Relaxed surfaces of TiWC2 (P63/mmc)

Miller indices refer to the conventional cell with roughly a = 3.0 Å, c = 10.8 Å. A slab's termination, or an adsorbate's site, needn't be the most stable one. Unless it was free, the lattice is the bulk crystal's, which may come from another functional.

A (10-10) slab (16 C, 8 Ti and 8 W atoms), relaxed in r2SCAN:
32
Lattice="2.9915 0 0 0 10.8717 0 0 0 24.2394" pbc="T T F"
C 0 6.778 7.65
C 0 9.53 7.65
Ti 1.496 5.495 8.155
Ti 1.496 10.812 8.155
W 1.496 8.154 8.293
W 1.496 2.718 8.405
C 0 1.361 9.043
C 0 4.075 9.043
C 1.496 6.782 9.991
C 1.496 9.526 9.991
W 0 2.718 10.832
Ti 0 5.44 10.801
W 0 8.154 10.845
Ti 0 10.867 10.801
C 1.496 1.355 11.674
C 1.496 4.081 11.674
C 0 6.791 12.565
C 0 9.517 12.565
Ti 1.496 0.004 13.438
W 1.496 2.718 13.395
Ti 1.496 5.432 13.438
W 1.496 8.154 13.407
C 0 1.346 14.248
C 0 4.09 14.248
C 1.496 6.797 15.196
C 1.496 9.511 15.196
W 0 8.154 15.835
W 0 2.718 15.947
Ti 0 0.059 16.084
Ti 0 5.376 16.084
C 1.496 1.342 16.59
C 1.496 4.094 16.59

A (10-11) slab (40 C, 20 Ti and 20 W atoms), relaxed in r2SCAN:
80
Lattice="2.9915 0 0 0 22.3522 0 0 0 27.3409" pbc="T T F"
Ti 0 21.752 7.23
C 1.496 0.683 7.63
W 1.496 13.61 8.194
W 0 2.029 8.375
C 1.496 6.484 8.354
C 0 17.917 8.399
Ti 0 5.107 8.545
C 0 12.348 8.478
Ti 1.496 16.522 8.58
C 0 20.623 8.848
C 1.496 3.495 8.979
C 1.496 9.248 8.965
C 0 14.946 9.097
W 0 7.791 9.262
W 1.496 19.111 9.324
Ti 0 10.532 9.605
Ti 1.496 21.845 9.766
W 0 13.22 10.541
C 0 6.123 10.619
C 1.496 17.396 10.643
W 1.496 2.037 10.701
C 1.496 11.701 11.001
C 0 0.523 11.105
Ti 1.496 4.696 11.103
Ti 0 15.889 11.134
C 0 8.808 11.226
C 1.496 20.061 11.282
C 0 3.188 11.731
W 1.496 7.309 11.748
C 1.496 14.355 11.671
W 0 18.529 11.803
Ti 1.496 9.977 12.288
Ti 0 21.166 12.422
W 1.496 12.602 13.027
W 0 1.432 13.113
C 1.496 5.596 13.098
C 0 16.784 13.151
C 0 11.086 13.526
C 1.496 22.268 13.623
Ti 0 4.087 13.67
C 1.496 8.257 13.718
Ti 1.496 15.263 13.67
C 0 19.44 13.814
C 1.496 2.577 14.243
W 0 6.741 14.228
C 0 13.741 14.19
W 1.496 17.923 14.314
Ti 0 9.36 14.918
Ti 1.496 20.549 15.053
W 0 11.997 15.538
W 1.496 0.865 15.593
C 0 4.985 15.61
C 1.496 16.17 15.67
C 1.496 10.464 16.059
C 0 21.718 16.115
Ti 1.496 3.477 16.238
C 0 7.651 16.235
Ti 0 14.636 16.206
C 1.496 18.824 16.34
W 1.496 6.136 16.64
C 0 2.051 16.722
C 1.496 13.13 16.698
W 0 17.305 16.8
Ti 1.496 8.681 17.574
Ti 0 19.994 17.736
W 1.496 11.415 18.017
W 0 0.383 18.079
C 0 15.58 18.244
C 1.496 4.678 18.362
C 1.496 21.277 18.376
C 0 9.902 18.493
Ti 0 3.067 18.796
Ti 1.496 14.003 18.761
C 0 12.608 18.942
C 0 18.177 18.863
C 1.496 1.689 18.987
W 0 6.144 18.966
W 1.496 16.916 19.147
C 1.496 7.49 19.711
Ti 0 8.774 20.111

A (20-21) slab (36 C, 18 Ti and 18 W atoms), relaxed in r2SCAN with the first 27 atoms held:
72
Lattice="2.9915 0 0 1.4958 21.8972 0 0 0 26.4243" pbc="T T F"
C 1.496 17.029 11.229
C 1.496 3.336 11.337
Ti 2.992 10.182 11.283
W 2.992 12.881 11.604
C 1.496 19.733 11.551
Ti 2.992 15.58 11.926
W 2.992 18.279 12.247
C 1.496 11.427 12.301
C 2.992 5.927 12.515
C 1.496 14.131 12.623
Ti 2.992 20.978 12.569
C 2.992 8.631 12.837
W 1.496 1.779 12.891
Ti 1.496 4.478 13.212
W 1.496 7.177 13.534
C 2.992 0.325 13.587
C 2.992 16.722 13.801
C 2.992 3.029 13.909
Ti 1.496 9.876 13.855
C 2.992 19.427 14.124
W 1.496 12.575 14.177
Ti 1.496 15.273 14.498
W 1.496 17.972 14.82
C 2.992 11.12 14.873
C 1.496 5.62 15.088
Ti 1.496 20.671 15.142
C 2.992 13.825 15.196
Ti 2.992 20.955 7.326
C 2.992 0.381 7.567
C 2.992 6.248 7.692
Ti 1.496 4.888 8.014
C 2.992 9.068 7.967
W 1.496 1.807 8.14
W 1.496 7.623 8.442
C 2.992 3.336 8.58
Ti 1.496 10.314 8.636
C 2.992 17.309 8.929
C 2.992 20.034 9.071
W 1.496 13.133 9.208
Ti 1.496 15.95 9.294
C 2.992 11.695 9.625
W 1.496 18.587 9.716
Ti 1.496 21.348 9.833
C 1.496 6.157 9.991
C 2.992 14.428 9.997
C 1.496 8.902 10.28
W 2.992 2.086 10.445
Ti 2.992 4.78 10.602
C 1.496 0.624 11.028
W 2.992 7.458 10.978
W 2.992 1.478 15.448
C 1.496 8.312 15.404
Ti 2.992 4.16 15.824
C 1.496 0.018 16.132
W 2.992 6.865 16.068
C 1.496 16.422 16.432
C 1.496 2.746 16.454
Ti 2.992 9.572 16.621
W 2.992 12.27 16.705
C 1.496 19.129 16.761
Ti 2.992 14.904 17.128
C 1.496 10.879 17.169
W 2.992 17.705 17.213
C 1.496 13.592 17.518
C 2.992 5.351 17.721
Ti 2.992 20.454 17.782
W 1.496 1.214 17.984
C 2.992 7.987 18.018
Ti 1.496 3.861 18.435
W 1.496 6.782 18.451
C 1.496 21.669 18.455
C 2.992 2.524 18.773

A (10-12) slab (40 C, 20 Ti and 20 W atoms), relaxed in r2SCAN with the first 30 atoms held:
80
Lattice="5.9831 0 0 0 12.0433 0 0 0 26.4336" pbc="T T F"
W 0 5.131 11.074
W 2.992 5.131 11.074
W 1.496 11.153 11.074
W 4.487 11.153 11.074
C 0 9.552 11.268
C 2.992 9.552 11.268
C 0 3.159 12.047
C 2.992 3.159 12.047
Ti 1.496 1.563 12.244
Ti 4.487 1.563 12.244
Ti 0 7.585 12.244
Ti 2.992 7.585 12.244
C 0 12.011 12.44
C 2.992 12.011 12.44
C 0 5.617 13.219
C 2.992 5.617 13.219
W 1.496 4.017 13.413
W 4.487 4.017 13.413
W 0 10.038 13.413
W 2.992 10.038 13.413
C 1.496 8.437 13.607
C 4.487 8.437 13.607
C 1.496 2.044 14.386
C 4.487 2.044 14.386
Ti 0 0.448 14.582
Ti 2.992 0.448 14.582
Ti 1.496 6.47 14.582
Ti 4.487 6.47 14.582
C 1.496 10.896 14.778
C 4.487 10.896 14.778
Ti 1.406 3.561 7.629
Ti 4.576 3.56 7.629
C 0 5.162 7.56
Ti 0 9.616 7.669
Ti 2.991 9.63 7.678
C 0 2.18 7.92
C 2.991 2.188 7.853
C 2.992 7.792 8.531
C 0 7.852 8.627
W 2.991 0.326 8.721
C 1.492 10.704 8.673
C 4.491 10.704 8.673
W 0 0.245 8.759
W 1.484 6.216 8.76
W 4.5 6.216 8.76
C 1.505 4.263 9.689
C 4.479 4.263 9.689
Ti 2.992 2.694 9.903
Ti 1.498 8.661 9.924
Ti 4.485 8.661 9.924
Ti 0 2.656 9.96
C 1.504 1.031 10.117
C 4.479 1.031 10.117
C 1.485 6.715 10.867
C 4.498 6.714 10.867
C 1.491 4.529 15.583
C 4.492 4.529 15.583
W 0 2.936 15.734
W 2.991 2.942 15.725
W 1.492 8.961 15.691
W 4.491 8.961 15.691
C 0 7.353 15.909
C 2.992 7.351 15.907
C 2.991 0.927 16.663
C 0 0.905 16.778
Ti 1.52 11.331 17.026
Ti 4.464 11.332 17.027
Ti 2.992 5.339 17.112
C 0 9.807 17.111
C 2.992 9.785 17.064
Ti 0 5.262 17.195
C 2.991 3.401 17.836
W 1.524 2.03 17.913
W 4.458 2.032 17.913
W 0 7.866 17.884
W 2.992 7.878 17.875
C 0.001 3.373 17.988
C 1.494 6.569 18.125
C 4.489 6.569 18.125
C 2.993 0.519 18.154

A (10-13) slab (40 C, 20 Ti and 20 W atoms), relaxed in r2SCAN:
80
Lattice="5.9831 0 0 1.4958 13.3642 0 0 0 25.2778" pbc="T T F"
Ti 1.494 13.29 7.54
C 1.495 11.133 8.009
W 2.931 9.568 8.096
W 6.046 9.573 8.093
C 4.488 10.832 8.089
C 2.995 4.282 8.438
Ti 1.491 5.805 8.422
Ti 4.492 5.813 8.426
C 5.976 4.395 8.492
C 2.984 7.507 8.51
C 5.99 7.497 8.516
C 1.416 0.702 8.746
C 4.563 0.702 8.742
W 2.993 2.28 8.996
W 5.981 2.288 8.999
Ti 3.036 11.893 9.372
Ti 5.938 11.891 9.373
W 4.489 8.069 10.029
W 1.494 8.062 10.051
C 2.978 9.703 10.122
C 5.998 9.702 10.12
C 1.513 2.792 10.462
C 4.469 2.791 10.461
Ti 2.991 4.425 10.54
Ti 5.982 4.451 10.545
C 1.497 5.996 10.626
C 4.486 6.009 10.622
C 1.495 12.458 10.916
C 4.487 12.475 10.91
W 1.491 0.712 11.02
W 4.492 0.712 11.02
Ti 1.498 10.371 11.565
Ti 4.485 10.35 11.583
W 2.992 6.622 12.148
W 5.982 6.622 12.155
C 1.497 8.223 12.247
C 4.486 8.226 12.236
C 2.992 1.308 12.509
C 5.982 1.313 12.512
Ti 1.496 2.915 12.639
Ti 4.487 2.915 12.639
C 2.992 4.517 12.766
C 5.983 4.522 12.769
C 2.991 10.971 13.031
C 5.984 10.969 13.042
W 1.495 12.573 13.13
W 4.488 12.573 13.123
Ti 2.989 8.824 13.713
Ti 5.985 8.845 13.695
W 1.501 5.119 14.257
W 4.483 5.119 14.258
C 2.992 6.737 14.361
C 5.983 6.72 14.368
Ti 2.992 1.38 14.733
Ti 5.984 1.405 14.738
C 2.991 13.199 14.652
C 5.984 13.186 14.655
C 1.479 3.039 14.816
C 4.506 3.04 14.816
C 1.51 9.492 15.156
C 4.473 9.492 15.158
W 2.994 11.133 15.226
W 5.981 11.126 15.248
Ti 1.451 7.302 15.905
Ti 4.532 7.304 15.905
W 2.994 3.542 16.279
W 5.981 3.551 16.282
C 1.575 5.128 16.532
C 4.411 5.129 16.535
C 2.998 1.436 16.785
C 5.98 1.549 16.84
C 1.504 11.688 16.767
C 4.481 11.698 16.762
Ti 1.501 0.026 16.855
Ti 4.483 0.018 16.852
C 5.983 8.363 17.189
W 1.557 9.627 17.182
W 4.425 9.622 17.184
C 2.992 8.061 17.269
Ti 2.994 5.905 17.738
